Relaxed structures: R-3m LaCuO2(01-12) on F-43m ZnSe(110)

5 cells of LaCuO2(01-12) on 5 of ZnSe(110), with [20-2-1] along [1-1-2]; the film is strained by +1.5% and −4.3% in the plane and +1.2% along its normal. The learned potential PET-MAD placed the film on the substrate, for up to three pairs of terminations. DFT then relaxed up to 6 Å on each side of the interface, with the rest of the substrate held and the rest of the film rigid, and the same atoms of each slab alone.

The interface (30 Cu, 30 La, 60 O, 50 Se and 50 Zn atoms), relaxed in r2SCAN+rVV10:
220
Lattice="3.9914 5.6447 0 -11.9743 11.2894 0 0 0 50.4" pbc="T T F"
Se -3.995 4.357 6.787
Se -0.003 4.356 6.787
Se -7.986 10.001 6.787
Se -3.995 10.001 6.787
Se -7.986 15.646 6.787
Zn -2 3.236 7.419
Zn 1.991 3.236 7.419
Zn -5.992 8.88 7.419
Zn -2 8.881 7.419
Zn -5.992 14.525 7.419
Zn -3.991 5.633 8.856
Zn 0.001 5.633 8.856
Zn -7.982 11.277 8.856
Zn -3.991 11.277 8.856
Zn -7.982 16.922 8.856
Se -5.988 7.052 8.957
Se -1.996 7.052 8.957
Se 1.995 7.052 8.957
Se -9.979 12.697 8.957
Se -5.988 12.697 8.957
Se -3.991 4.252 10.912
Se 0.001 4.252 10.912
Se -7.982 9.897 10.912
Se -3.991 9.897 10.912
Se -7.982 15.541 10.912
Zn -1.994 2.833 10.955
Zn 1.997 2.833 10.955
Zn -5.986 8.478 10.955
Zn -1.994 8.478 10.955
Zn -5.986 14.122 10.955
Zn 0 0 12.925
Zn -3.991 5.645 12.925
Zn 0 5.645 12.925
Se -5.987 7.056 12.925
Se -1.996 7.056 12.925
Se 1.996 7.056 12.925
Zn -7.983 11.289 12.925
Zn -3.991 11.289 12.925
Se -9.979 12.701 12.925
Se -5.987 12.701 12.925
Zn -1.996 2.822 14.921
Zn 1.996 2.822 14.921
Se -3.991 4.234 14.921
Se 0 4.234 14.921
Zn -5.987 8.467 14.921
Zn -1.996 8.467 14.921
Se -7.983 9.878 14.921
Se -3.991 9.878 14.921
Zn -5.987 14.112 14.921
Se -7.983 15.523 14.921
Zn 0 0 16.916
Zn -3.991 5.645 16.916
Zn 0 5.645 16.916
Se -5.987 7.056 16.916
Se -1.996 7.056 16.916
Se 1.996 7.056 16.916
Zn -7.983 11.289 16.916
Zn -3.991 11.289 16.916
Se -9.979 12.701 16.916
Se -5.987 12.701 16.916
Zn -1.996 2.822 18.912
Zn 1.996 2.822 18.912
Se -3.991 4.234 18.912
Se 0 4.234 18.912
Zn -5.987 8.467 18.912
Zn -1.996 8.467 18.912
Se -7.983 9.878 18.912
Se -3.991 9.878 18.912
Zn -5.987 14.112 18.912
Se -7.983 15.523 18.912
Zn -0.003 0.029 20.86
Zn -4.038 5.61 20.935
Zn 0.034 5.704 20.884
Se -6.021 7.032 20.892
Se -2.03 7.015 20.887
Se 2.032 7.13 20.919
Zn -4.012 11.248 20.906
Zn -7.963 11.279 20.927
Se -9.964 12.697 20.889
Se -5.981 12.713 20.929
Zn 1.964 2.852 22.849
Zn -1.941 3.043 22.83
Se -8.001 15.521 22.849
Se -4.097 4.163 22.903
Se 0.104 4.407 22.949
Zn -6.033 8.358 22.939
Se -4.016 9.748 22.874
Se -7.953 9.88 22.939
Zn -5.972 14.149 22.928
Zn -2.007 8.268 22.987
Zn -0.073 0.45 24.312
Zn -4.095 11.657 24.27
Se -9.98 12.755 24.842
Se -1.848 1.879 24.923
Zn 0.219 5.994 24.86
Se -2.141 6.807 24.919
Zn -7.956 11.3 24.924
Se -6.063 7.026 24.98
Se -6.022 12.84 24.974
Zn -4.217 5.298 25.069
O -0.691 9.778 26.628
O -7.995 10.539 26.73
O 0.644 5.667 26.788
La 0.092 3.516 27.542
Cu 2.276 6.165 27.53
Cu -6.427 11.042 27.526
Cu -3.224 4.628 27.554
La -8.356 8.298 27.639
La -0.949 7.307 27.711
La -2.687 10.68 27.72
La -9.842 11.786 27.829
O -9.758 14.091 27.815
Cu -8.09 14.65 28.01
O -6.373 7.259 28.125
Cu -4.683 7.777 28.075
O -0.18 1.175 28.247
O -2.98 8.343 28.226
O -4.868 11.597 28.216
O -1.676 5.061 28.324
O -6.373 15.124 28.28
O 0.357 3.704 29.934
O -1.077 7.26 30.08
O -8.379 8.356 30.062
O -2.71 10.56 30.098
O -9.954 11.707 30.197
Cu 1.936 4.263 30.638
La -0.087 1.453 30.706
La -1.5 4.961 30.743
La -3.17 8.303 30.732
Cu -6.791 8.89 30.737
La -4.755 11.696 30.706
La -6.42 15.044 30.736
Cu -5.125 5.462 30.756
Cu 0.448 7.812 30.792
Cu -8.371 12.226 30.841
O -3.566 6.024 31.421
O -5.207 9.418 31.406
O -6.783 12.765 31.44
O -8.512 16.122 31.419
O -1.991 2.696 31.453
O 0.175 1.602 33.171
O -1.422 4.988 33.171
O -3.018 8.375 33.171
O -4.615 11.762 33.171
O -6.211 15.149 33.171
La -1.85 2.716 33.861
Cu 0.144 5.536 33.859
La -3.447 6.103 33.861
Cu -7.04 6.665 33.859
Cu -1.452 8.923 33.859
La -5.044 9.49 33.861
Cu -8.637 10.052 33.859
La -6.64 12.877 33.861
Cu -10.233 13.439 33.859
La -8.237 16.264 33.861
O -3.879 3.832 34.548
O 1.709 6.09 34.548
O -5.476 7.219 34.548
O -7.072 10.606 34.548
O -8.669 13.993 34.548
O -1.743 2.843 36.299
O -3.339 6.229 36.299
O -4.936 9.616 36.299
O -6.532 13.003 36.299
O -8.129 16.39 36.299
Cu -0.177 3.391 36.987
La -3.768 3.957 36.989
La 1.82 6.215 36.989
Cu -1.773 6.777 36.987
La -5.365 7.344 36.989
Cu -3.37 10.164 36.987
La -6.961 10.731 36.989
Cu -10.554 11.293 36.987
Cu -4.966 13.551 36.987
La -8.558 14.118 36.989
O 1.388 3.944 37.675
O -0.209 7.331 37.675
O -7.394 8.46 37.675
O -1.806 10.718 37.675
O -8.99 11.847 37.675
O -3.658 4.018 39.412
O 1.931 6.276 39.412
O -5.254 7.405 39.412
O -6.851 10.791 39.412
O -8.447 14.178 39.412
Cu -0.499 1.178 40.107
La 1.509 4.005 40.108
Cu -2.095 4.565 40.107
La -0.088 7.392 40.108
Cu -3.692 7.952 40.107
La -7.272 8.521 40.108
La -1.684 10.778 40.108
Cu -5.288 11.338 40.107
La -8.869 11.907 40.108
Cu -6.885 14.725 40.107
O 1.066 1.724 40.808
O -0.531 5.111 40.808
O -2.128 8.498 40.808
O -9.312 9.626 40.808
O -3.724 11.884 40.808
O 1.628 4.07 42.504
O 0.032 7.457 42.504
O -7.153 8.586 42.504
O -1.565 10.844 42.504
O -8.749 11.973 42.504
Cu -2.347 2.368 43.047
Cu 3.241 4.626 43.047
Cu -3.944 5.755 43.047
Cu -5.54 9.141 43.047
Cu -7.137 12.528 43.047
La 1.126 1.765 43.166
La -0.471 5.151 43.166
La -2.067 8.538 43.166
La -9.252 9.667 43.166
La -3.664 11.925 43.166
O -0.779 2.926 43.687
O -2.376 6.313 43.687
O -3.972 9.699 43.687
O -11.157 10.828 43.687
O -5.569 13.086 43.687

The strained slab of R-3m LaCuO2(01-12) alone (30 Cu, 30 La and 60 O atoms), relaxed in r2SCAN+rVV10:
120
Lattice="3.9914 5.6447 0 -11.9743 11.2894 0 0 0 30.24" pbc="T T F"
O 0.671 5.99 6.811
O -6.517 7.118 6.812
O -0.927 9.38 6.815
O -8.112 10.506 6.814
O -9.709 13.893 6.811
La 0.368 3.774 7.382
Cu -3.352 4.297 7.448
Cu 2.237 6.551 7.445
La -1.223 7.164 7.386
Cu -4.95 7.679 7.444
La -8.413 8.29 7.382
La -2.827 10.547 7.382
Cu -6.546 11.068 7.448
La -10.008 11.677 7.384
Cu -8.143 14.455 7.444
O -0.15 1.46 8.005
O -1.746 4.85 8.005
O -3.344 8.231 8.002
O -4.941 11.621 8.006
O -6.538 15.008 8.003
O 0.427 3.809 9.74
O -1.171 7.198 9.744
O -8.355 8.327 9.739
O -2.766 10.58 9.739
O -9.951 11.711 9.741
La -0.033 1.521 10.428
Cu 1.988 4.353 10.427
La -1.629 4.909 10.429
Cu -5.197 5.478 10.427
Cu 0.391 7.741 10.429
La -3.232 8.292 10.427
Cu -6.794 8.872 10.426
La -4.819 11.684 10.431
Cu -8.389 12.253 10.427
La -6.422 15.068 10.428
O -2.048 2.638 11.126
O -3.646 6.022 11.126
O -5.243 9.414 11.126
O -6.837 12.797 11.126
O -8.435 16.185 11.126
O 0.113 1.595 12.874
O -1.483 4.981 12.874
O -3.08 8.368 12.874
O -4.677 11.755 12.874
O -6.273 15.142 12.874
La -1.912 2.709 13.564
Cu 0.082 5.529 13.562
La -3.509 6.096 13.564
Cu -1.514 8.916 13.562
La -5.105 9.483 13.564
Cu -8.699 10.045 13.562
Cu -3.111 12.303 13.562
La -6.702 12.87 13.564
Cu -10.295 13.432 13.562
La -8.299 16.257 13.564
O -3.941 3.825 14.251
O 1.647 6.083 14.251
O -5.538 7.212 14.251
O -7.134 10.599 14.251
O -8.731 13.986 14.251
O -1.805 2.836 16.002
O -3.401 6.222 16.002
O -4.998 9.609 16.002
O -6.594 12.996 16.002
O -8.191 16.383 16.002
Cu -0.239 3.384 16.69
La -3.83 3.95 16.692
La 1.758 6.208 16.692
Cu -1.835 6.77 16.69
La -5.426 7.337 16.692
Cu -3.432 10.157 16.69
La -7.023 10.724 16.692
Cu -10.616 11.286 16.69
Cu -5.028 13.544 16.69
La -8.62 14.111 16.692
O 1.326 3.937 17.379
O -0.271 7.324 17.379
O -7.456 8.453 17.379
O -1.868 10.711 17.379
O -9.052 11.84 17.379
O -3.719 4.011 19.115
O 1.869 6.269 19.115
O -5.316 7.397 19.115
O -6.912 10.784 19.115
O -8.509 14.171 19.115
Cu -0.561 1.171 19.81
La 1.447 3.998 19.811
Cu -2.157 4.558 19.81
La -0.149 7.385 19.811
Cu -3.754 7.945 19.81
La -7.334 8.514 19.811
La -1.746 10.771 19.811
Cu -5.35 11.332 19.81
La -8.931 11.9 19.811
Cu -6.947 14.718 19.81
O 1.004 1.717 20.512
O -0.593 5.104 20.512
O -2.189 8.491 20.512
O -9.374 9.619 20.512
O -3.786 11.877 20.512
O 1.567 4.063 22.207
O -0.03 7.45 22.207
O -7.215 8.579 22.207
O -1.627 10.837 22.207
O -8.811 11.966 22.207
Cu -2.409 2.361 22.75
Cu 3.179 4.619 22.75
Cu -4.006 5.747 22.75
Cu -5.602 9.134 22.75
Cu -7.199 12.521 22.75
La 1.064 1.758 22.87
La -0.533 5.144 22.87
La -2.129 8.531 22.87
La -9.314 9.66 22.87
La -3.726 11.918 22.87
O -0.841 2.919 23.39
O -2.438 6.306 23.39
O -4.034 9.692 23.39
O -11.219 10.821 23.39
O -5.631 13.079 23.39
